Relaxed crystal structures

TlAgHgTe2 (Pmc21), relaxed in r2SCAN+rVV10:
{"group": "Pmc2_1", "cell": {"a": 4.609, "b": 11.938, "c": 10.852}, "sites": [["Tl", "2a", 0, 0.0405, 0.2754], ["Tl", "2b", 0.5, 0.4352, 0.7455], ["Hg", "2a", 0, 0.3777, 0.0968], ["Hg", "2a", 0, 0.7845, 0.0778], ["Ag", "2b", 0.5, 0.1365, 0.9199], ["Ag", "2b", 0.5, 0.7136, 0.9257], ["Te", "2a", 0, 0.4321, 0.4469], ["Te", "2a", 0, 0.7615, 0.3345], ["Te", "2b", 0.5, 0.0679, 0.5386], ["Te", "2b", 0.5, 0.7399, 0.6667]]}

TlAgHgTe2 (Pnma), relaxed in r2SCAN+rVV10:
{"group": "Pnma", "cell": {"a": 10.731, "b": 4.637, "c": 11.925}, "sites": [["Tl", "4c", 0.2591, 0.25, 0.3055], ["Hg", "4c", 0.0839, 0.25, 0.6259], ["Ag", "4c", 0.0658, 0.25, 0.0375], ["Te", "4c", 0.4461, 0.25, 0.6779], ["Te", "4c", 0.3288, 0.25, 0.0156]]}

Tl2Hg3Te4 (Pmc21), relaxed in r2SCAN+rVV10:
{"group": "Pmc2_1", "cell": {"a": 4.562, "b": 11.967, "c": 10.648}, "sites": [["Tl", "2a", 0, 0.0391, 0.2681], ["Tl", "2b", 0.5, 0.4441, 0.775], ["Hg", "2a", 0, 0.3794, 0.1237], ["Hg", "2a", 0, 0.7755, 0.0662], ["Hg", "2b", 0.5, 0.1529, 0.9747], ["Te", "2a", 0, 0.4378, 0.4663], ["Te", "2a", 0, 0.7674, 0.3445], ["Te", "2b", 0.5, 0.077, 0.5454], ["Te", "2b", 0.5, 0.7348, 0.714]]}

Tl2Hg3Te4 (P21), relaxed in r2SCAN+rVV10:
{"group": "P2_1", "cell": {"a": 11.685, "b": 10.814, "c": 4.595, "beta": 88.93}, "sites": [["Tl", "2a", 0.0479, 0.2681, 0.0916], ["Tl", "2a", 0.4459, 0.7787, 0.4054], ["Hg", "2a", 0.3711, 0.0962, 0.0632], ["Hg", "2a", 0.7534, 0.0268, 0.2323], ["Hg", "2a", 0.1401, 0.9602, 0.4385], ["Te", "2a", 0.4273, 0.4789, 0.1042], ["Te", "2a", 0.7711, 0.3408, 0.0512], ["Te", "2a", 0.0718, 0.5636, 0.4055], ["Te", "2a", 0.7292, 0.704, 0.4497]]}

Tl4Ag2Hg5Te8 (P-1), relaxed in r2SCAN+rVV10:
{"group": "P-1", "cell": {"a": 4.6, "b": 10.761, "c": 11.871, "alpha": 90.29, "beta": 90.11, "gamma": 92.15}, "sites": [["Tl", "2i", 0.192, 0.2733, 0.6918], ["Tl", "2i", 0.2855, 0.7419, 0.8033], ["Ag", "2i", 0.2563, 0.5723, 0.5356], ["Hg", "1a", 0, 0, 0], ["Hg", "2i", 0.1755, 0.075, 0.3638], ["Hg", "2i", 0.262, 0.5675, 0.1086], ["Te", "2i", 0.2296, 0.3162, 0.9804], ["Te", "2i", 0.2466, 0.4547, 0.321], ["Te", "2i", 0.287, 0.833, 0.5202], ["Te", "2i", 0.3579, 0.9546, 0.1742]]}

Tl2Hg3PoTe3 (P-1), relaxed in r2SCAN+rVV10:
{"group": "P-1", "cell": {"a": 7.401, "b": 7.394, "c": 13.865, "alpha": 113.29, "beta": 113.37, "gamma": 60.72}, "sites": [["Hg", "2i", 0.8866, 0.1113, 0.2474], ["Hg", "2i", 0.5314, 0.7754, 0.3447], ["Hg", "2i", 0.2179, 0.4705, 0.1512], ["Tl", "2i", 0.2045, 0.5048, 0.4527], ["Tl", "2i", 0.4723, 0.7975, 0.0415], ["Te", "2i", 0.8213, 0.5114, 0.2269], ["Te", "2i", 0.4845, 0.1782, 0.2671], ["Te", "2i", 0.035, 0.8035, 0.063], ["Po", "2i", 0.1937, 0.9644, 0.4398]]}

Tl2Hg3Te4 (C2/c), relaxed in PBEsol:
{"group": "C2/c", "cell": {"a": 12.611, "b": 7.427, "c": 13.465, "beta": 117.17}, "sites": [["Hg", "4e", 0, 0.1097, 0.25], ["Hg", "8f", 0.1637, 0.6238, 0.3519], ["Tl", "8f", 0.3617, 0.166, 0.4588], ["Te", "8f", 0.1642, 0.3449, 0.224], ["Te", "8f", 0.0795, 0.8812, 0.439]]}

Tl4Ag2Hg5Te8 (P-1), relaxed in PBEsol:
{"group": "P-1", "cell": {"a": 4.578, "b": 10.618, "c": 11.731, "alpha": 90.52, "beta": 90.14, "gamma": 91.74}, "sites": [["Tl", "2i", 0.2044, 0.2855, 0.6875], ["Tl", "2i", 0.2841, 0.7502, 0.8044], ["Ag", "2i", 0.2555, 0.5719, 0.5352], ["Hg", "1a", 0, 0, 0], ["Hg", "2i", 0.1883, 0.0705, 0.364], ["Hg", "2i", 0.2602, 0.5646, 0.1077], ["Te", "2i", 0.2329, 0.3138, 0.9801], ["Te", "2i", 0.2461, 0.4481, 0.3216], ["Te", "2i", 0.2791, 0.8334, 0.5198], ["Te", "2i", 0.3728, 0.9504, 0.171]]}
